Relaxed surfaces of YCaNi4Si4 (P4mm)

Miller indices refer to the conventional cell with roughly a = 4.0 Å, c = 9.4 Å. A slab's termination, or an adsorbate's site, needn't be the most stable one. Unless it was free, the lattice is the bulk crystal's, which may come from another functional.

A (001) slab (1 Ca, 4 Ni, 4 Si and 1 Y atoms), relaxed in r2SCAN with the first 5 atoms held:
10
Lattice="3.9307 0 0 0 3.9307 0 0 0 23.6726" pbc="T T F"
Ni 0 0 6.481
Si 1.965 0 7.58
Si 0 1.965 7.58
Ni 1.965 1.965 8.833
Y 0 0 9.961
Si 1.965 1.965 11.116
Ni 1.965 0 12.342
Ni 0 1.965 12.342
Si 0 0 13.5
Ca 1.965 1.965 14.649

A (001) slab with H added as an adsorbate (4 Ca, 1 H, 16 Ni, 16 Si and 4 Y atoms), relaxed in r2SCAN with the first 20 atoms held:
41
Lattice="7.8614 0 0 0 7.8614 0 0 0 23.6726" pbc="T T F"
Ca 1.965 1.965 6.507
Ca 5.896 1.965 6.507
Ca 1.965 5.896 6.507
Ca 5.896 5.896 6.507
Si 0 0 7.655
Si 3.931 0 7.655
Si 0 3.931 7.655
Si 3.931 3.931 7.655
Ni 1.965 0 8.811
Ni 5.896 0 8.811
Ni 0 1.965 8.811
Ni 3.931 1.965 8.811
Ni 1.965 3.931 8.811
Ni 5.896 3.931 8.811
Ni 0 5.896 8.811
Ni 3.931 5.896 8.811
Si 1.965 1.965 10.026
Si 5.896 1.965 10.026
Si 1.965 5.896 10.026
Si 5.896 5.896 10.026
Y 3.927 0 11.187
Y 7.845 0 11.186
Y 0.008 3.931 11.177
Y 3.927 3.931 11.173
Ni 1.974 1.968 12.329
Ni 5.913 1.974 12.304
Ni 1.974 5.894 12.329
Ni 5.913 5.887 12.304
Si 1.922 0 13.503
Si 3.962 1.988 13.546
Si 3.962 5.874 13.546
Si 5.855 0 13.566
Si 0.002 1.985 13.569
Si 1.967 3.931 13.586
Si 5.906 3.931 13.569
Si 0.002 5.876 13.569
Ni 3.849 0 14.629
Ni 7.817 0 14.643
Ni 0.002 3.931 14.692
Ni 3.94 3.931 14.675
H 2.25 0 15.135

A (001) slab with H added as an adsorbate (4 Ca, 1 H, 16 Ni, 16 Si and 4 Y atoms), relaxed in r2SCAN with the first 20 atoms held:
41
Lattice="7.8614 0 0 0 7.8614 0 0 0 23.6726" pbc="T T F"
Ca 1.965 1.965 6.507
Ca 5.896 1.965 6.507
Ca 1.965 5.896 6.507
Ca 5.896 5.896 6.507
Si 0 0 7.655
Si 3.931 0 7.655
Si 0 3.931 7.655
Si 3.931 3.931 7.655
Ni 1.965 0 8.811
Ni 5.896 0 8.811
Ni 0 1.965 8.811
Ni 3.931 1.965 8.811
Ni 1.965 3.931 8.811
Ni 5.896 3.931 8.811
Ni 0 5.896 8.811
Ni 3.931 5.896 8.811
Si 1.965 1.965 10.026
Si 5.896 1.965 10.026
Si 1.965 5.896 10.026
Si 5.896 5.896 10.026
Y 3.947 0 11.187
Y 7.846 0 11.187
Y 0.001 3.931 11.176
Y 3.93 3.931 11.176
Ni 1.965 1.974 12.322
Ni 5.896 1.967 12.311
Ni 1.965 5.888 12.322
Ni 5.896 5.894 12.311
Si 1.965 0 13.449
Si 5.896 0 13.618
Si 3.949 1.983 13.558
Si 7.843 1.983 13.558
Si 1.965 3.931 13.581
Si 5.896 3.931 13.57
Si 3.949 5.879 13.558
Si 7.843 5.879 13.558
Ni 0.07 0 14.649
Ni 3.861 0 14.649
Ni 3.932 3.931 14.68
Ni 7.86 3.931 14.68
H 1.965 0 15.095

A (001) slab with H added as an adsorbate (4 Ca, 1 H, 16 Ni, 16 Si and 4 Y atoms), relaxed in r2SCAN with the first 20 atoms held:
41
Lattice="7.8614 0 0 0 7.8614 0 0 0 23.6726" pbc="T T F"
Ni 0 0 6.481
Ni 3.931 0 6.481
Ni 0 3.931 6.481
Ni 3.931 3.931 6.481
Si 1.965 0 7.58
Si 5.896 0 7.58
Si 0 1.965 7.58
Si 3.931 1.965 7.58
Si 1.965 3.931 7.58
Si 5.896 3.931 7.58
Si 0 5.896 7.58
Si 3.931 5.896 7.58
Ni 1.965 1.965 8.833
Ni 5.896 1.965 8.833
Ni 1.965 5.896 8.833
Ni 5.896 5.896 8.833
Y 0 0 9.961
Y 3.931 0 9.961
Y 0 3.931 9.961
Y 3.931 3.931 9.961
Si 1.965 1.968 11.111
Si 5.896 1.979 11.121
Si 1.965 5.894 11.111
Si 5.896 5.883 11.121
Ni 1.965 0 12.318
Ni 5.896 0 12.282
Ni 0.014 2.003 12.347
Ni 3.917 2.003 12.347
Ni 0.014 5.859 12.347
Ni 3.917 5.859 12.347
Ni 1.965 3.931 12.366
Ni 5.896 3.931 12.371
Si 3.947 0 13.399
Si 7.845 0 13.399
Si 0.024 3.931 13.562
Si 3.906 3.931 13.562
Ca 5.896 1.966 14.592
Ca 5.896 5.895 14.592
Ca 1.965 1.814 14.771
Ca 1.965 6.047 14.771
H 1.965 0 16.127

A (001) slab with H added as an adsorbate (4 Ca, 1 H, 16 Ni, 16 Si and 4 Y atoms), relaxed in r2SCAN with the first 20 atoms held:
41
Lattice="7.8614 0 0 0 7.8614 0 0 0 23.6726" pbc="T T F"
Ni 0 0 6.481
Ni 3.931 0 6.481
Ni 0 3.931 6.481
Ni 3.931 3.931 6.481
Si 1.965 0 7.58
Si 5.896 0 7.58
Si 0 1.965 7.58
Si 3.931 1.965 7.58
Si 1.965 3.931 7.58
Si 5.896 3.931 7.58
Si 0 5.896 7.58
Si 3.931 5.896 7.58
Ni 1.965 1.965 8.833
Ni 5.896 1.965 8.833
Ni 1.965 5.896 8.833
Ni 5.896 5.896 8.833
Y 0 0 9.961
Y 3.931 0 9.961
Y 0 3.931 9.961
Y 3.931 3.931 9.961
Si 1.963 1.963 11.112
Si 5.898 1.963 11.112
Si 1.963 5.898 11.112
Si 5.898 5.898 11.112
Ni 1.972 0 12.363
Ni 5.889 0 12.363
Ni 0 1.972 12.363
Ni 3.931 1.963 12.353
Ni 1.963 3.931 12.353
Ni 5.898 3.93 12.353
Ni 0 5.889 12.363
Ni 3.93 5.898 12.353
Si 0 0 13.447
Si 3.931 0 13.528
Si 0 3.931 13.528
Si 3.931 3.931 13.497
Ca 1.964 1.964 14.663
Ca 5.897 1.964 14.663
Ca 1.964 5.897 14.663
Ca 5.897 5.897 14.663
H 7.86 7.86 15.163

A (001) slab with N added as an adsorbate (4 Ca, 1 N, 16 Ni, 16 Si and 4 Y atoms), relaxed in r2SCAN with the first 20 atoms held:
41
Lattice="7.8614 0 0 0 7.8614 0 0 0 23.6726" pbc="T T F"
Ni 0 0 6.481
Ni 3.931 0 6.481
Ni 0 3.931 6.481
Ni 3.931 3.931 6.481
Si 1.965 0 7.58
Si 5.896 0 7.58
Si 0 1.965 7.58
Si 3.931 1.965 7.58
Si 1.965 3.931 7.58
Si 5.896 3.931 7.58
Si 0 5.896 7.58
Si 3.931 5.896 7.58
Ni 1.965 1.965 8.833
Ni 5.896 1.965 8.833
Ni 1.965 5.896 8.833
Ni 5.896 5.896 8.833
Y 0 0 9.961
Y 3.931 0 9.961
Y 0 3.931 9.961
Y 3.931 3.931 9.961
Si 1.98 1.98 11.124
Si 5.881 1.98 11.124
Si 1.98 5.881 11.124
Si 5.881 5.881 11.124
Ni 2.036 0 12.29
Ni 5.825 0 12.29
Ni 0 2.036 12.29
Ni 0 5.825 12.29
Ni 3.931 1.981 12.39
Ni 1.981 3.931 12.39
Ni 5.88 3.931 12.39
Ni 3.931 5.88 12.39
Si 0 0 13.272
Si 3.931 0 13.551
Si 0 3.931 13.551
Si 3.931 3.931 13.588
Ca 1.803 1.803 14.711
Ca 6.058 1.803 14.711
Ca 1.803 6.058 14.711
Ca 6.058 6.058 14.711
N 0 0 15
